Relaxed structures: Im-3m V(100) on P3121 BiPO4(10-10)

5 cells of V(100) on 1 of BiPO4(10-10), with [012] along [0001]; the film is strained by +4.4% and −3.3% in the plane and −0.2% along its normal. The learned potential PET-MAD placed the film on the substrate, for up to three pairs of terminations. DFT then relaxed up to 6 Å on each side of the interface, with the rest of the substrate held and the rest of the film rigid, and the same atoms of each slab alone.

The interface (Bi9O36P9V40), relaxed in r2SCAN+rVV10:
94
Lattice="6.4439 0 0 0 6.9527 0 0 0 43.2" pbc="T T F"
O 3.152 1.687 6.85
O 5.154 0.032 7.138
P 4.286 1.02 7.831
Bi 1.47 1.081 8.024
O 5.226 2.151 8.39
O 3.207 4.658 8.888
O 3.346 0.531 9.012
O 1.252 2.928 9.117
Bi 5.245 3.725 9.857
P 2.279 3.914 9.859
O 3.274 3.066 10.734
O 1.354 4.788 10.726
O 5.623 1.937 11.22
O 5.333 4.829 12.075
O 0.816 0.257 12.156
P 0 1.528 12.463
Bi 3.222 1.666 12.703
O 1.028 2.611 12.838
O 3.268 6.088 12.818
Bi 1.074 5.143 12.953
P 4.296 5.004 13.193
O 3.454 3.75 13.471
O 5.416 1.31 13.589
O 5.138 5.39 14.417
O 2.99 1.289 14.892
O 1.12 6.508 15.087
Bi 5.37 0.144 15.838
P 2.148 0.421 15.838
O 3.176 6.508 16.59
O 1.306 1.289 16.785
O 5.602 5.39 17.26
O 5.323 1.31 18.088
O 0.842 3.75 18.206
P 0 5.004 18.484
Bi 3.222 5.143 18.724
O 3.268 2.611 18.839
O 1.028 6.088 18.859
Bi 1.074 1.666 18.974
P 4.294 1.531 19.197
O 3.48 0.273 19.513
O 5.416 4.773 19.622
O 5.199 1.958 20.373
O 3.049 4.83 20.928
O 1.159 3.139 20.969
Bi 5.419 3.585 21.732
P 2.228 3.863 21.86
O 3.303 2.893 22.397
O 6.172 1.529 22.71
O 1.444 4.578 22.947
P 6.224 1.403 24.177
Bi 3.155 6.333 24.654
O 6.274 6.9 24.745
O 1.014 2.023 24.945
O 5.102 2.283 24.856
V 1.196 0.433 26.279
V 6.391 3.055 26.342
V 5.4 5.939 26.301
V 3.952 1.812 26.358
V 2.574 4.362 26.467
V 3.169 6.571 27.706
V 5.728 1.05 27.846
V 1.887 2.433 27.843
V 4.463 3.831 27.808
V 0.623 5.211 27.764
V 5.025 5.93 29.231
V 1.212 0.371 29.266
V 3.731 1.732 29.264
V 6.307 3.173 29.267
V 2.457 4.542 29.255
V 5.592 1.088 30.75
V 1.716 2.473 30.769
V 4.304 3.862 30.776
V 0.412 5.271 30.753
V 3.004 6.645 30.758
V 0.987 0.413 32.21
V 3.565 1.804 32.21
V 6.142 3.194 32.21
V 2.276 4.585 32.21
V 4.854 5.975 32.21
V 5.498 1.107 33.73
V 1.631 2.498 33.73
V 4.209 3.889 33.73
V 0.343 5.279 33.73
V 2.92 6.67 33.73
V 0.986 0.411 35.224
V 3.564 1.802 35.224
V 6.141 3.192 35.224
V 2.275 4.583 35.224
V 4.852 5.973 35.224
V 5.496 1.105 36.554
V 1.63 2.495 36.554
V 4.208 3.886 36.554
V 0.341 5.276 36.554
V 2.919 6.667 36.554

The strained slab of Im-3m V(100) alone (V40), relaxed in r2SCAN+rVV10:
40
Lattice="6.4439 0 0 0 6.9527 0 0 0 24" pbc="T T F"
V 1.225 0.287 7.003
V 3.802 1.678 7.003
V 6.38 3.068 7.003
V 2.514 4.459 7.003
V 5.091 5.85 7.003
V 5.737 0.983 8.274
V 1.87 2.374 8.274
V 4.448 3.764 8.274
V 0.582 5.155 8.274
V 3.159 6.545 8.274
V 1.227 0.289 9.761
V 3.805 1.679 9.761
V 6.382 3.07 9.761
V 2.516 4.46 9.761
V 5.093 5.851 9.761
V 5.74 0.985 11.277
V 1.874 2.375 11.277
V 4.451 3.766 11.277
V 0.585 5.156 11.277
V 3.163 6.547 11.277
V 1.231 0.289 12.72
V 3.809 1.68 12.72
V 6.387 3.071 12.72
V 2.52 4.461 12.72
V 5.098 5.852 12.72
V 5.742 0.984 14.24
V 1.876 2.374 14.24
V 4.453 3.765 14.24
V 0.587 5.155 14.24
V 3.164 6.546 14.24
V 1.23 0.287 15.734
V 3.808 1.678 15.734
V 6.385 3.069 15.734
V 2.519 4.459 15.734
V 5.097 5.85 15.734
V 5.741 0.981 17.064
V 1.874 2.372 17.064
V 4.452 3.762 17.064
V 0.586 5.152 17.064
V 3.163 6.543 17.064
